Relaxed surfaces of CaLi2Rh2Ga2 (R-3m)

Miller indices refer to the conventional cell with roughly a = 4.3 Å, c = 22.8 Å. A slab's termination, or an adsorbate's site, needn't be the most stable one. Unless it was free, the lattice is the bulk crystal's, which may come from another functional.

A (0001) slab (2 Ca, 4 Ga, 4 Li and 4 Rh atoms), relaxed in RPBE:
14
Lattice="4.2866 0 0 -2.1433 3.7123 0 0 0 30.0688" pbc="T T F"
Li 0 0 7.575
Ga 0 2.475 8.762
Rh 2.143 1.237 8.957
Ca 0 0 10.961
Rh 0 2.475 12.943
Ga 2.143 1.237 13.207
Li 0 0 14.422
Li 0 2.475 15.646
Ga 2.143 1.237 16.862
Rh 0 0 17.126
Ca 0 2.475 19.107
Rh 2.143 1.237 21.111
Ga 0 0 21.307
Li 0 2.475 22.494

A (0001) slab with H added as an adsorbate (6 Ca, 12 Ga, 1 H, 12 Li and 12 Rh atoms), relaxed in RPBE with the first 21 atoms held:
43
Lattice="0 7.4245 0 -6.4298 3.7123 0 0 0 30.0688" pbc="T T F"
Li 0 0 6.325
Li -2.143 3.712 6.325
Li -4.287 7.425 6.325
Ga -4.287 2.475 7.512
Ga 0 2.475 7.512
Ga -2.143 6.187 7.512
Rh -2.143 1.237 7.707
Rh -4.287 4.95 7.707
Rh 0 4.95 7.707
Ca 0 0 9.711
Ca -2.143 3.712 9.711
Ca -4.287 7.425 9.711
Rh -4.287 2.475 11.693
Rh 0 2.475 11.693
Rh -2.143 6.187 11.693
Ga -2.143 1.237 11.957
Ga -4.287 4.95 11.957
Ga 0 4.95 11.957
Li 0 0 13.172
Li -2.143 3.712 13.172
Li -4.287 7.425 13.172
Li -4.267 2.464 14.385
Li -0.019 2.464 14.385
Li -2.143 6.21 14.385
Ga -4.287 4.95 15.548
Ga 0 4.95 15.548
Ga -2.143 1.237 15.671
Rh -6.424 3.709 15.872
Rh -2.143 3.719 15.872
Rh -4.292 7.421 15.872
Ca -4.317 2.492 17.852
Ca -6.4 6.205 17.852
Ca -2.143 6.152 17.852
Rh -4.287 4.95 19.855
Rh 0 4.95 19.855
Ga -6.423 3.708 20.037
Ga -2.143 3.72 20.037
Ga -4.293 7.421 20.037
Rh -2.143 1.237 20.155
Li -4.272 2.466 21.31
Li -0.015 2.466 21.31
Li -2.143 6.204 21.31
H -2.143 1.237 21.783

A (0001) slab with CH3 added as an adsorbate (1 C, 6 Ca, 12 Ga, 3 H, 12 Li and 12 Rh atoms), relaxed in RPBE with the first 21 atoms held:
46
Lattice="0 7.4245 0 -6.4298 3.7123 0 0 0 30.0688" pbc="T T F"
Li 0 0 6.325
Li -2.143 3.712 6.325
Li -4.287 7.425 6.325
Ga -4.287 2.475 7.512
Ga 0 2.475 7.512
Ga -2.143 6.187 7.512
Rh -2.143 1.237 7.707
Rh -4.287 4.95 7.707
Rh 0 4.95 7.707
Ca 0 0 9.711
Ca -2.143 3.712 9.711
Ca -4.287 7.425 9.711
Rh -4.287 2.475 11.693
Rh 0 2.475 11.693
Rh -2.143 6.187 11.693
Ga -2.143 1.237 11.957
Ga -4.287 4.95 11.957
Ga 0 4.95 11.957
Li 0 0 13.172
Li -2.143 3.712 13.172
Li -4.287 7.425 13.172
Li -4.281 2.471 14.384
Li -0.005 2.47 14.385
Li -2.142 6.194 14.385
Ga -2.14 1.235 15.623
Ga -4.289 4.946 15.585
Ga -6.428 8.666 15.585
Rh -6.429 3.712 15.887
Rh -2.142 3.714 15.865
Rh -4.287 7.422 15.865
Ca -4.263 2.461 17.856
Ca -6.42 6.217 17.865
Ca -2.164 6.164 17.865
Rh -0.011 4.923 19.839
Rh -4.269 4.973 19.839
Ga -6.418 3.705 19.896
Ga -2.153 3.654 20.043
Ga -4.241 7.462 20.043
Rh -2.08 1.201 20.457
Li -4.375 2.526 21.277
Li -2.073 6.138 21.38
Li -6.353 6.151 21.38
C -1.639 0.946 22.611
H -0.715 0.413 22.9
H -1.599 1.926 23.12
H -2.468 7.846 23.12

A (0001) slab with CH3 added as an adsorbate (1 C, 6 Ca, 12 Ga, 3 H, 12 Li and 12 Rh atoms), relaxed in RPBE with the first 21 atoms held:
46
Lattice="0 7.4245 0 -6.4298 3.7123 0 0 0 30.0688" pbc="T T F"
Li 0 0 6.325
Li -2.143 3.712 6.325
Li -4.287 7.425 6.325
Ga -4.287 2.475 7.512
Ga 0 2.475 7.512
Ga -2.143 6.187 7.512
Rh -2.143 1.237 7.707
Rh -4.287 4.95 7.707
Rh 0 4.95 7.707
Ca 0 0 9.711
Ca -2.143 3.712 9.711
Ca -4.287 7.425 9.711
Rh -4.287 2.475 11.693
Rh 0 2.475 11.693
Rh -2.143 6.187 11.693
Ga -2.143 1.237 11.957
Ga -4.287 4.95 11.957
Ga 0 4.95 11.957
Li 0 0 13.172
Li -2.143 3.712 13.172
Li -4.287 7.425 13.172
Li -4.282 2.472 14.385
Li 0 2.481 14.385
Li -2.148 6.184 14.385
Ga -2.155 1.244 15.604
Ga 0 4.936 15.604
Ga -4.275 4.956 15.604
Rh 0 0 15.812
Rh -2.143 3.712 15.904
Rh -4.287 7.425 15.904
Ca 0 2.403 17.873
Ca -4.349 2.511 17.873
Ca -2.081 6.223 17.873
Rh -2.131 1.231 19.815
Rh -4.298 4.943 19.815
Rh 0 4.963 19.815
Ga -2.143 3.712 20.014
Ga -4.287 7.425 20.014
Ga 0 0 20.563
Li -4.206 2.428 21.278
Li 0 2.568 21.278
Li -2.224 6.14 21.278
C 0 0 22.722
H 0 1.02 23.148
H -5.547 3.202 23.148
H -0.883 6.915 23.148

A (0001) slab with CH3 added as an adsorbate (1 C, 6 Ca, 12 Ga, 3 H, 12 Li and 12 Rh atoms), relaxed in RPBE with the first 21 atoms held:
46
Lattice="0 7.4245 0 -6.4298 3.7123 0 0 0 30.0688" pbc="T T F"
Li 0 0 6.325
Li -2.143 3.712 6.325
Li -4.287 7.425 6.325
Ga -4.287 2.475 7.512
Ga 0 2.475 7.512
Ga -2.143 6.187 7.512
Rh -2.143 1.237 7.707
Rh -4.287 4.95 7.707
Rh 0 4.95 7.707
Ca 0 0 9.711
Ca -2.143 3.712 9.711
Ca -4.287 7.425 9.711
Rh -4.287 2.475 11.693
Rh 0 2.475 11.693
Rh -2.143 6.187 11.693
Ga -2.143 1.237 11.957
Ga -4.287 4.95 11.957
Ga 0 4.95 11.957
Li 0 0 13.172
Li -2.143 3.712 13.172
Li -4.287 7.425 13.172
Li -4.282 2.472 14.385
Li -0.002 2.481 14.384
Li -2.149 6.186 14.384
Ga -2.157 1.246 15.608
Ga -0.001 4.937 15.599
Ga -4.276 4.957 15.599
Rh -0.003 0.002 15.813
Rh -2.145 3.713 15.904
Rh -4.288 7.425 15.904
Ca 0 2.401 17.869
Ca -4.37 2.523 17.871
Ca -2.079 6.224 17.869
Rh -4.299 4.962 19.785
Rh -0.017 4.954 19.785
Rh -2.041 1.178 19.903
Ga -2.167 3.676 19.97
Ga -4.268 7.463 19.97
Ga -6.345 3.663 20.654
Li -2.276 6.096 21.217
Li -6.417 6.348 21.217
Li -4.19 2.419 21.379
C -5.873 3.391 22.765
H -4.944 3.895 23.083
H -5.845 9.758 23.083
H -0.262 0.151 23.328

A (0001) slab (6 Ca, 12 Ga, 12 Li and 12 Rh atoms), relaxed in RPBE with the first 21 atoms held:
42
Lattice="0 7.4245 0 -6.4298 3.7123 0 0 0 30.0688" pbc="T T F"
Li 0 0 6.325
Li -2.143 3.712 6.325
Li -4.287 7.425 6.325
Ga -4.287 2.475 7.512
Ga 0 2.475 7.512
Ga -2.143 6.187 7.512
Rh -2.143 1.237 7.707
Rh -4.287 4.95 7.707
Rh 0 4.95 7.707
Ca 0 0 9.711
Ca -2.143 3.712 9.711
Ca -4.287 7.425 9.711
Rh -4.287 2.475 11.693
Rh 0 2.475 11.693
Rh -2.143 6.187 11.693
Ga -2.143 1.237 11.957
Ga -4.287 4.95 11.957
Ga 0 4.95 11.957
Li 0 0 13.172
Li -2.143 3.712 13.172
Li -4.287 7.425 13.172
Li -4.283 2.473 14.387
Li -6.427 6.185 14.387
Li -2.14 6.186 14.387
Ga -2.138 1.235 15.594
Ga -4.282 4.947 15.592
Ga -6.425 8.659 15.592
Rh -6.425 3.709 15.878
Rh -2.139 3.709 15.878
Rh -4.282 7.422 15.878
Ca -4.279 2.471 17.857
Ca -6.422 6.183 17.857
Ca -2.136 6.182 17.857
Rh -2.134 1.232 19.861
Rh -4.277 4.944 19.866
Rh -6.42 8.656 19.866
Ga -6.42 3.707 20.072
Ga -2.133 3.707 20.075
Ga -4.277 7.419 20.075
Li -4.277 2.469 21.258
Li -6.42 6.18 21.258
Li -2.132 6.183 21.258
